Relaxed structures from a DFT study of Si on Hf's site near the interface of amorphous HfO2 on amorphous InGaZnO4

They can include metastable forms and reference structures, such as a clean host or a free molecule. Learned potentials proposed many of the starting structures, and made any amorphous part.

A periodic cell (Ga20Hf39In20O160SiZn20, charge -1, net moment 1 μB), relaxed in HSE06:
260
Lattice="11 0 0 0 11 0 0 0 26.3517" pbc="T T T"
In 1.572 9.455 0.008
O 6.049 8.409 0.13
O 5.223 0.095 0.429
O 4.372 5.728 0.407
O 3.343 8.34 0.584
Ga 0.818 4.192 0.715
O 10.299 5.407 0.771
Zn 5.204 2.014 1.007
In 8.996 2.47 1.057
O 0.189 7.872 1.161
O 7.682 9.817 1.569
O 7.213 5.503 1.745
Zn 6.987 7.622 1.687
In 4.733 9.583 1.731
In 9.733 9.422 1.808
O 0.709 10.321 1.762
In 1.895 1.061 1.946
O 1.854 5.391 1.888
O 6.813 2.51 2.041
O 0.925 2.924 2.13
Zn 7.254 0.569 2.192
In 3.658 6.614 2.162
O 3.708 2.162 2.252
Ga 9.036 5.59 2.283
O 8.78 7.48 2.409
Ga 0.759 6.779 2.508
O 9.154 1.052 2.784
O 9.236 3.781 2.763
O 5.314 7.824 2.78
O 3.182 10.472 2.826
Zn 2.932 3.809 2.886
Zn 6.238 4.17 2.897
O 2.063 7.849 3.145
O 4.541 4.904 3.415
O 5.839 10.911 3.433
O 10.528 5.973 3.632
Ga 1.604 9.623 3.556
Zn 4.192 0.922 3.765
In 0.142 3.902 3.861
O 10.368 9.294 3.896
O 1.2 0.596 4.088
Zn 8.33 2.473 4.07
In 10.182 0.331 4.589
O 2.029 4.075 4.611
O 7.689 6.019 4.563
In 9.13 7.639 4.566
In 5.798 7.187 4.729
Ga 6.813 10.396 4.886
O 6.771 3.282 4.96
O 3.709 6.828 4.971
O 7.277 8.669 4.975
O 10.184 2.677 5.222
O 8.187 0.634 5.317
O 3.708 1.699 5.441
O 2.065 9.44 5.424
In 3.693 4.824 5.555
Ga 7.267 4.812 5.88
In 1.995 0.602 6.105
Zn 5.41 2.166 6.088
Ga 3.01 8.028 6.12
O 5.658 5.608 6.316
O 5.953 0.097 6.367
O 9.922 7.525 6.494
O 10.951 10.742 6.506
O 4.751 8.484 6.738
Zn 0.405 8.803 6.794
Ga 10.617 3.06 6.984
Ga 7.724 0.966 7.142
O 0.071 4.777 7.437
O 8.336 4.886 7.389
O 1.831 7.446 7.389
Ga 4.854 10.145 7.505
O 0.979 1.92 7.623
O 3.302 4.514 7.583
Ga 9.754 6.098 7.597
O 6.469 2.268 7.704
Zn 5.555 6.969 7.728
O 3.114 10.711 7.728
O 9.183 2.172 7.801
Zn 1.755 5.618 8.067
O 8.45 10.597 8.127
In 10.388 0.395 8.459
O 7.184 7.285 8.712
In 7.784 3.483 8.936
O 0.581 9.543 8.859
O 5.734 10.417 9.071
Zn 2.03 2.263 9.168
Ga 4.197 4.543 9.264
O 4.507 6.452 9.269
O 10.233 6.676 9.342
In 7.549 9.192 9.299
Ga 2.36 9.999 9.28
Zn 5.49 1.397 9.46
O 3.928 2.685 9.567
O 6.087 4.49 10.018
O 3.627 8.914 10.029
O 2.4 5.403 10.116
Ga 10.886 8.327 10.078
O 2.154 0.472 10.306
O 7.161 1.976 10.29
O 10.071 0.925 10.428
Ga 3.151 7.143 10.546
O 9.014 3.971 10.603
In 6.313 6.601 10.558
O 9.268 9.016 10.629
Ga 9.615 5.696 10.792
O 1.338 2.754 10.954
O 1.387 7.911 11.074
O 6.473 8.775 11.115
Ga 4.91 9.851 11.115
O 5.046 0.677 11.332
In 8.285 0.658 11.365
Zn 0.635 0.633 11.563
In 3.382 1.846 11.579
Ga 1.699 4.41 11.621
O 8.161 6.428 11.631
Zn 6.734 3.341 11.708
O 0.003 5.223 11.9
O 4.535 6.745 11.883
O 3.477 3.919 12.155
In 9.85 3.228 12.44
In 8.575 8.451 12.559
O 0.311 9.982 12.589
O 4.232 9.426 12.8
O 7.918 2.17 12.898
Ga 4.44 5.233 12.89
Ga 1.053 8.348 12.954
O 8.109 10.517 13.044
O 6.154 4.524 13.149
O 10.778 1.59 13.221
O 2.653 1.048 13.342
O 10.391 7.503 13.339
O 2.013 6.732 13.45
Zn 5.523 8.27 13.501
O 1.18 3.937 13.593
Zn 7.738 5.794 13.666
O 7.224 7.641 13.85
O 9.4 4.609 13.96
Zn 10.261 10.746 13.95
Hf 0.234 5.743 14.094
Zn 3.268 10.346 14.148
Hf 1.433 2.149 14.468
Hf 7.435 0.991 14.639
O 4.25 5.542 14.717
O 1.846 8.88 14.754
O 5.663 2.279 15.095
Hf 2.985 7.169 15.269
O 4.721 8.229 15.345
Hf 5.657 4.26 15.401
O 8.975 10.915 15.41
O 0.674 0.342 15.532
O 7.345 5.195 15.605
O 8.456 2.381 15.721
O 6.103 10.851 15.734
O 1.641 5.689 15.806
O 2.883 2.653 15.852
O 10.194 6.047 15.867
O 0.121 2.815 15.958
Hf 9.172 4.308 16.137
O 3.36 10.767 16.052
Hf 4.517 1.291 16.534
Hf 10.015 1.176 16.59
Hf 1.313 9.76 16.714
Hf 5.858 9.065 16.785
O 7.528 8.066 16.986
O 2.392 7.881 17.139
O 10.79 8.304 17.117
O 5.409 4.318 17.343
Hf 0.563 6.444 17.398
Hf 1.746 3.394 17.472
O 10.841 4.384 17.646
O 10.49 10.634 17.839
O 8.276 4.659 17.904
O 5.088 7.44 17.917
O 5.854 1.486 18.049
Hf 6.728 6.155 18.198
Hf 9.065 8.772 18.201
O 9.304 1.962 18.317
O 3.467 2.312 18.254
O 2.285 10.296 18.338
O 2.071 5.194 18.518
O 5.121 9.943 18.53
O 7.966 10.417 18.596
O 1.016 2.051 18.682
Hf 3.551 8.538 19.013
Hf 5.229 3.23 19.155
Hf 9.73 3.77 19.232
O 10.552 6.295 19.254
O 8.088 7.237 19.275
Hf 9.685 0.408 19.694
Hf 2.535 0.869 19.669
O 5.788 5.335 19.705
O 1.676 7.834 19.692
Hf 6.328 0.283 19.751
O 9.991 9.091 20.026
O 6.846 2.522 20.181
Hf 1.373 5.878 20.325
O 4.548 1.27 20.355
O 8.538 4.781 20.448
O 0.56 0.203 20.567
O 0.3 4.192 20.642
O 4.254 7.611 20.65
O 2.974 9.951 20.637
O 9.649 2.262 20.776
O 4.176 3.822 20.78
Hf 9.271 6.613 20.897
O 8.121 0.154 20.984
Hf 0.847 9.179 21.089
O 2.253 2.05 21.35
O 5.995 9.882 21.436
Hf 4.635 5.716 21.579
O 0.149 7.013 21.737
Hf 0.383 2.476 21.782
Hf 7.571 3.548 21.794
O 2.543 5.871 21.917
O 8.057 7.818 21.941
Hf 4.11 2.321 22.284
O 6.475 5.198 22.272
Hf 4.149 9.206 22.272
Hf 7.772 9.743 22.424
O 2.14 8.597 22.599
O 10.429 9.566 22.704
O 4.115 0.214 22.823
O 6.134 2.42 22.836
O 8.901 5.409 22.808
O 5.074 7.386 23.081
O 0.155 1.022 23.218
O 4.12 4.23 23.226
O 8.602 2.837 23.396
O 0.381 3.428 23.538
Hf 7.242 6.668 23.542
Hf 1.49 6.87 23.478
Si 10.361 10.72 23.835
O 8.732 10.91 23.958
O 3.039 1.968 24.119
O 7.196 8.693 24.119
Hf 9.652 4.344 24.411
O 6.238 0.207 24.469
O 0.062 5.819 24.526
O 3.968 9.323 24.512
Hf 7.129 2.039 24.649
O 3.009 6.274 24.645
Hf 4.197 0.286 24.858
Hf 1.159 1.871 24.918
O 5.871 5.836 24.876
O 0.804 8.149 24.951
Hf 3.922 4.392 25.175
O 8.51 6.228 25.165
O 0.172 10.873 25.25
Hf 4.559 7.463 25.312
O 5.353 2.821 25.563
O 8.117 3.62 25.754
Hf 7.411 9.954 25.8
O 2.159 3.628 25.906
Hf 10.236 7.18 25.852
O 10.666 2.872 26.044
O 9.19 8.917 26.041
O 2.44 0.536 26.18
O 7.971 0.981 26.278
Zn 6.993 5.146 26.255

A periodic cell (Ga40Hf79In40O320SiZn40, charge +2), relaxed in HSE06:
520
Lattice="11 11 0 -11 11 0 0 0 26.3517" pbc="T T T"
O -5.012 8.407 0.08
O 6.056 8.435 0.131
O -3.173 11.965 0.069
In 1.568 20.336 0.097
In 1.722 9.305 0.225
O 4.347 5.758 0.43
O 5.297 11.047 0.432
O 4.364 16.724 0.406
O -6.021 11.128 0.476
O -7.676 8.293 0.625
O -0.706 5.426 0.745
O 3.436 8.293 0.67
Ga 0.927 15.263 0.727
Ga 0.806 4.243 0.833
O -0.606 16.501 0.829
Zn 5.303 13.005 0.949
In -1.528 13.082 0.873
Zn -5.821 13.032 1.041
In -1.99 2.474 1.059
O 0.216 7.9 1.128
O 0.094 18.945 1.143
Zn 6.964 7.355 1.496
O -3.374 9.723 1.506
O 7.762 9.844 1.459
Zn -4.035 7.575 1.618
O -3.812 5.448 1.712
O -3.798 16.328 1.659
In 4.868 9.537 1.797
In -6.283 9.552 1.767
O 0.791 10.268 1.847
O 0.664 21.328 1.768
In -1.291 9.575 1.859
In 1.954 12.019 1.907
O 1.855 16.389 1.94
In -1.292 20.413 1.901
O 1.815 5.434 1.981
In -9.208 12.057 1.996
Zn -3.769 11.54 2.059
O 6.866 13.477 2.067
O 0.943 13.857 2.062
Ga -1.991 5.58 2.226
In 3.648 6.578 2.217
Zn 7.318 11.545 2.24
O -7.392 13.124 2.23
O 3.768 13.115 2.189
Ga -1.983 16.451 2.2
In 3.637 17.579 2.179
O 0.967 2.982 2.254
O -2.193 7.47 2.257
O -4.37 13.385 2.369
O -2.28 18.392 2.356
Ga 0.725 6.839 2.542
Ga 0.659 17.751 2.454
O -1.725 11.781 2.598
O -1.726 14.593 2.619
O -1.743 3.792 2.761
O 5.385 7.722 2.754
O -5.686 7.766 2.755
O -7.873 10.442 2.816
O 3.264 10.45 2.815
O 9.185 12.036 2.816
Zn 2.974 14.727 2.891
Zn 6.257 15.148 2.921
Zn -4.83 15.175 2.934
Zn 2.885 3.744 2.985
O 1.961 18.82 3.116
O 2.059 7.878 3.152
O -5.192 10.813 3.361
O 5.904 10.851 3.444
O 4.539 15.842 3.438
O 4.479 4.871 3.465
O -0.513 6.017 3.639
Ga -9.402 9.589 3.576
Ga 1.684 9.652 3.587
O -0.537 16.881 3.593
Zn -6.797 11.896 3.706
Zn 4.254 11.908 3.737
Zn -2.867 13.439 3.846
In 0.13 14.82 3.8
In 0.122 3.974 3.933
O -0.703 9.292 3.912
O -0.69 20.253 3.936
O -9.831 11.562 4.112
O 1.245 11.59 4.089
Zn 8.361 13.477 4.078
O -3.326 6.016 4.529
In -1.89 7.631 4.529
In -1.895 18.537 4.529
In 10.17 11.303 4.634
In -0.799 11.36 4.585
O 2.018 15.013 4.574
O -3.345 16.944 4.55
O 2.002 4.091 4.713
In -5.216 7.187 4.718
In 5.818 7.165 4.725
Ga -4.185 10.382 4.811
O -3.73 8.656 4.936
Ga 6.84 10.352 4.937
O 3.684 17.824 4.912
O 3.725 6.868 4.95
O 7.293 8.624 5.005
O -4.256 14.265 5.03
O 6.791 14.278 4.956
O -0.832 2.695 5.241
O -2.839 11.676 5.188
O -0.778 13.609 5.187
O 8.189 11.618 5.346
O -8.945 9.414 5.427
O 2.104 9.46 5.44
O -7.286 12.653 5.401
O 3.753 12.701 5.401
In 3.65 15.83 5.528
In 3.664 4.886 5.596
Ga -3.739 4.822 5.867
Ga -3.756 15.785 5.919
Ga -7.999 8 6.106
Ga 3.026 8.039 6.136
In -8.994 11.578 6.105
In 2.024 11.615 6.104
Zn -5.601 13.134 6.072
Zn 5.441 13.144 6.08
O -5.359 5.607 6.281
O -5.03 11.075 6.305
O -5.358 16.619 6.327
O 5.958 11.078 6.382
O -1.09 7.502 6.47
O -0.038 10.729 6.48
O -1.084 18.466 6.46
O -0.043 21.712 6.522
O -6.248 8.458 6.693
O 4.753 8.482 6.769
Zn 0.39 8.782 6.772
Zn 0.387 19.757 6.786
Ga -0.369 14.026 6.941
Ga -0.377 3.045 7.003
Ga -3.275 11.96 7.062
Ga 7.734 11.957 7.172
O -2.669 4.878 7.371
O 1.82 7.416 7.352
O 0.062 15.74 7.421
O -2.681 15.868 7.414
O 1.822 18.402 7.361
O 0.064 4.763 7.455
Ga -6.129 10.126 7.455
Ga 4.854 10.142 7.531
O 3.302 15.505 7.547
O 0.99 1.9 7.614
O 3.304 4.518 7.603
Ga -1.249 6.092 7.59
O 0.996 12.903 7.599
Ga -1.247 17.065 7.594
Zn -5.454 6.953 7.716
O -7.87 10.684 7.704
O 3.122 10.729 7.731
O -4.532 13.231 7.693
O 6.481 13.268 7.693
O -1.806 2.153 7.816
Zn 5.55 6.968 7.751
O -1.816 13.147 7.75
O -2.555 10.566 8.025
Zn 1.745 5.61 8.101
O 8.456 10.581 8.144
Zn 1.742 16.586 8.069
In -0.628 11.36 8.418
In 10.404 11.363 8.466
O -3.824 7.279 8.684
O 7.187 7.275 8.712
O 0.581 9.522 8.824
O 0.592 20.507 8.845
In -3.209 3.479 8.931
In -3.202 14.429 8.937
O -5.253 10.398 9.014
O 5.745 10.425 9.084
Zn 2.036 2.252 9.166
Zn 2.019 13.242 9.167
Ga 4.191 15.533 9.245
O 4.499 17.43 9.247
Ga 4.202 4.529 9.29
O 4.519 6.43 9.293
O -0.764 6.665 9.332
In -3.454 9.194 9.252
In 7.552 9.175 9.307
Ga -8.63 9.984 9.265
Ga 2.349 9.991 9.272
O -0.765 17.649 9.331
Zn -5.501 12.369 9.447
Zn 5.487 12.411 9.474
O 3.923 13.687 9.547
O -7.063 13.672 9.555
O -7.373 8.894 10.016
O 3.63 8.9 9.985
O -4.896 15.467 10.028
O 6.098 15.483 9.994
O 2.397 5.406 10.126
Ga -0.118 8.324 10.062
O 2.383 16.389 10.095
Ga -0.11 19.303 10.075
O -8.855 11.46 10.278
O 2.143 11.461 10.295
O -3.832 12.942 10.29
O 7.175 12.964 10.276
O -0.903 0.908 10.419
O -0.923 11.888 10.375
In -4.685 6.601 10.54
Ga 3.143 18.125 10.534
O -1.996 3.965 10.602
In 6.326 6.587 10.565
Ga 3.157 7.143 10.559
O -1.741 9.018 10.583
O -2.012 14.95 10.625
O -1.725 19.999 10.62
Ga -1.382 5.687 10.787
Ga -1.401 16.679 10.785
O 1.345 13.75 10.943
O 1.362 2.748 10.953
O 1.383 7.918 11.06
O -4.52 8.773 11.077
O 6.461 8.772 11.103
Ga -6.095 9.822 11.115
Ga 4.902 9.862 11.083
O 1.383 18.887 11.074
O -5.974 11.646 11.29
O 5.029 11.689 11.321
In -2.669 11.686 11.387
In 8.319 11.68 11.364
Zn 0.624 11.622 11.55
Ga 1.711 4.403 11.637
O -2.837 6.43 11.605
Zn -10.347 11.618 11.571
In -7.614 12.834 11.571
In 3.367 12.853 11.578
Ga 1.676 15.409 11.622
O -2.837 17.43 11.623
Zn -4.229 14.367 11.704
Zn 6.773 14.365 11.693
O -0.006 5.194 11.9
O -6.468 6.734 11.853
O 4.546 6.733 11.899
O -0.026 16.216 11.91
O 3.504 3.912 12.136
O 3.458 14.924 12.156
In -1.13 3.238 12.456
In -2.426 8.455 12.521
In -1.166 14.269 12.511
O 0.267 9.965 12.569
In -2.421 19.448 12.56
O 0.305 20.962 12.578
O 4.19 9.417 12.742
O -6.755 9.415 12.804
Ga 4.461 5.212 12.902
Ga 1.035 8.341 12.943
O -3.087 13.182 12.909
O 7.939 13.185 12.881
Ga 4.445 16.231 12.871
O -2.894 10.517 13.028
O 8.103 10.521 13.014
Ga 1.05 19.332 12.96
O 6.173 15.545 13.135
O -0.208 1.584 13.213
O -0.251 12.576 13.184
O -4.816 15.526 13.193
O -0.622 7.482 13.321
O -8.337 12.04 13.341
O 2.627 12.031 13.323
O 2 6.717 13.431
Zn 5.488 8.237 13.413
O -0.618 18.5 13.37
Zn -5.461 8.272 13.51
O 1.994 17.711 13.454
O 1.192 3.933 13.594
O 1.131 14.926 13.587
Zn -3.235 5.806 13.686
Zn -3.262 16.817 13.749
O -3.761 7.642 13.825
O 7.197 7.641 13.816
Zn -0.761 10.738 13.944
O -1.603 4.607 13.978
Zn 10.285 10.735 13.956
O -1.642 15.636 14.025
Hf 0.223 5.738 14.106
Zn 3.265 10.328 14.121
Hf 0.213 16.741 14.134
Zn -7.717 10.342 14.155
Hf 1.448 2.144 14.475
Hf 1.408 13.13 14.45
Hf 7.436 11.994 14.611
O 4.236 5.508 14.727
O 1.825 8.868 14.734
Hf -3.578 12.002 14.655
O 4.256 16.543 14.696
O 1.869 19.878 14.741
O 5.662 13.299 15.048
O -5.345 13.274 15.126
Hf 2.977 7.151 15.241
O -6.279 8.222 15.336
O 4.694 8.22 15.26
Hf 2.989 18.157 15.256
O -2.038 10.926 15.41
O 8.971 10.905 15.393
Hf -5.342 15.251 15.417
Hf 5.677 15.271 15.368
O -10.326 11.33 15.526
O 0.658 11.335 15.519
O -3.644 5.217 15.65
O 6.068 10.88 15.665
O -2.565 13.394 15.734
O 8.453 13.377 15.71
O -3.689 16.25 15.749
O 1.637 5.684 15.808
O -4.905 10.862 15.762
O 2.858 13.632 15.824
O 1.641 16.684 15.814
O -0.802 6.033 15.89
O -8.113 13.623 15.882
O 0.093 13.819 15.925
O -0.804 17.029 15.933
O 0.128 2.792 15.96
O 3.361 10.743 16.032
O -7.634 10.748 16.078
Hf -1.815 4.294 16.174
Hf -1.827 15.299 16.239
Hf 4.505 12.298 16.472
Hf -0.995 1.178 16.568
Hf -0.989 12.187 16.59
Hf -6.474 12.28 16.581
Hf 5.806 9.09 16.69
Hf 1.302 9.74 16.68
Hf -9.645 9.768 16.709
O 7.556 8.281 16.771
Hf -5.171 9.064 16.78
O -3.497 8.077 16.906
O 2.408 7.865 17.121
O -0.195 8.276 17.109
O 2.419 18.877 17.136
O -0.163 19.308 17.096
O 5.398 15.326 17.31
Hf 0.595 6.424 17.414
O -5.624 15.29 17.361
Hf 0.61 17.441 17.423
Hf 1.767 3.359 17.509
Hf 1.732 14.351 17.459
O -0.117 4.363 17.636
O -0.155 15.317 17.683
O -0.563 10.606 17.827
O 10.487 10.641 17.841
O -2.693 4.641 17.947
O -5.909 7.439 17.928
O 5.117 7.436 17.853
O 5.838 12.488 17.987
O -2.718 15.63 18.019
Hf -1.959 19.868 17.999
Hf -4.275 6.124 18.132
Hf -1.968 8.775 18.102
O -5.133 12.499 18.111
Hf -4.337 17.08 18.117
O 3.47 13.305 18.229
O -1.638 2.026 18.3
O 2.259 10.247 18.32
O -1.694 12.997 18.307
O -7.535 13.264 18.294
O -8.744 10.306 18.378
O 2.095 5.161 18.549
O -5.916 9.944 18.542
O 5.106 9.937 18.486
O 7.995 10.504 18.531
O 2.09 16.149 18.526
O -3.074 10.397 18.575
O 1.042 12.91 18.574
O 1.031 2.051 18.769
Hf -7.461 8.506 19.02
Hf 3.536 8.53 18.977
O -2.917 18.282 19.037
Hf 5.211 14.233 19.103
O -2.888 7.201 19.158
Hf -5.758 14.243 19.213
O -0.398 17.148 19.248
Hf -1.197 3.841 19.276
O -0.422 6.133 19.3
Hf -1.239 14.807 19.346
Hf -1.386 11.44 19.628
Hf 9.656 11.475 19.647
Hf 2.566 11.841 19.617
O -5.177 5.303 19.678
O 1.651 7.791 19.663
Hf 6.305 11.28 19.671
Hf -8.471 11.874 19.726
O -5.219 16.346 19.681
O 1.671 18.771 19.681
Hf -4.73 11.22 19.759
O -1.045 8.898 19.962
O -1.041 19.895 19.963
O 6.841 13.515 20.102
O 4.562 12.264 20.323
O -4.132 13.718 20.267
Hf 1.37 5.823 20.353
O -6.435 12.316 20.425
Hf 1.353 16.73 20.352
O -2.377 4.829 20.537
O 4.224 7.616 20.64
O -8.053 9.935 20.648
O 2.966 9.931 20.588
O -10.516 11.184 20.639
O 0.467 11.172 20.6
O -6.739 7.617 20.665
O -1.3 13.201 20.743
O 0.435 14.985 20.697
O -2.278 15.926 20.664
Hf -1.723 17.91 20.657
O -1.362 2.264 20.782
O 0.394 4.091 20.752
O 4.173 14.813 20.75
O -6.889 14.854 20.799
Hf -1.756 6.752 20.865
O -2.94 11.178 20.921
O 8.086 11.154 20.898
Hf 0.769 9.132 21.013
Hf 0.85 20.116 21.034
O 2.281 12.954 21.333
O 5.955 9.878 21.386
O -5.056 9.923 21.459
O -8.774 12.985 21.498
Hf 4.616 5.754 21.58
Hf 4.648 16.706 21.553
Hf -3.487 3.552 21.683
O 0.147 7.052 21.729
O 0.115 17.995 21.715
O -3.153 7.82 21.825
Hf 0.393 13.135 21.831
Hf 0.335 2.384 21.857
Hf -3.426 14.706 21.891
O 2.555 16.883 21.915
O 2.506 5.951 21.988
O -2.989 18.784 21.952
Hf 4.126 9.211 22.236
O -4.508 5.204 22.259
Hf -6.859 9.211 22.272
Hf 7.742 9.746 22.334
Hf 4.129 13.312 22.264
Hf -6.857 13.374 22.33
O -4.58 16.309 22.253
Hf -3.133 9.761 22.371
O -0.973 9.531 22.539
O 2.049 8.706 22.59
O 2.071 19.598 22.579
O -0.829 20.627 22.618
O 4.063 11.198 22.813
O 6.16 13.402 22.799
O -2.058 5.674 22.87
O -7.003 11.249 22.869
O -4.843 13.504 22.965
O -5.94 7.396 23.098
O 5.047 7.419 23.108
O 4.11 4.317 23.223
O 4.153 15.236 23.165
O -2.386 16.256 23.221
O -2.358 3.013 23.288
O -2.245 13.661 23.255
Hf 1.509 6.981 23.444
O 0.636 11.708 23.441
Hf 1.477 17.853 23.447
Hf -3.808 6.729 23.529
O 0.454 14.236 23.521
O 0.231 0.922 23.583
O 0.364 3.459 23.587
Hf -3.79 17.725 23.631
Si 10.131 10.742 23.768
O 8.563 11.196 23.761
O -2.531 11.044 24.037
O -3.75 8.732 24.094
O 7.167 8.864 24.096
Hf -1.372 4.531 24.338
O 3.268 13.066 24.255
O -7.744 13.172 24.328
Hf -0.614 10.358 24.351
Hf -1.238 15.113 24.352
O -7.112 9.268 24.506
O 3.925 9.282 24.515
O 6.156 11.342 24.512
O 0 16.778 24.478
O 0.071 6.04 24.578
O -4.935 11.252 24.594
Hf -3.686 12.881 24.555
Hf 7.251 13.082 24.561
O 2.974 17.212 24.63
O 2.937 6.381 24.695
Hf 4.156 11.238 24.832
O -5.144 5.832 24.86
O 0.601 8.612 24.898
Hf -6.938 11.226 24.882
O -5.133 16.826 24.916
O 0.832 19.116 24.947
Hf 1.29 2.166 24.99
Hf 1.248 12.942 25.006
Hf 3.992 15.341 25.121
Hf 3.974 4.404 25.185
O -2.535 6.337 25.242
Hf -6.502 7.405 25.31
Hf 4.556 7.446 25.331
O -2.615 17.751 25.372
O -0.577 21.295 25.374
O 5.594 14.038 25.647
O -2.738 3.66 25.693
O -2.743 14.469 25.651
Hf -3.727 9.954 25.77
Hf 7.232 10.084 25.774
O -5.502 14.114 25.806
Hf -0.758 18.105 25.804
O -1.562 20.315 25.77
Hf -0.857 7.255 25.889
O -1.71 9.194 25.899
O -0.201 11.69 25.903
O 2.146 3.8 25.967
O -8.893 11.452 25.989
O -0.203 14.181 26.001
O 2.281 14.625 25.981
O 2.428 11.372 26.126
O -0.205 2.76 26.239
Zn -4.145 4.961 26.248
O 7.993 12.033 26.226
Zn -4.188 15.686 26.227
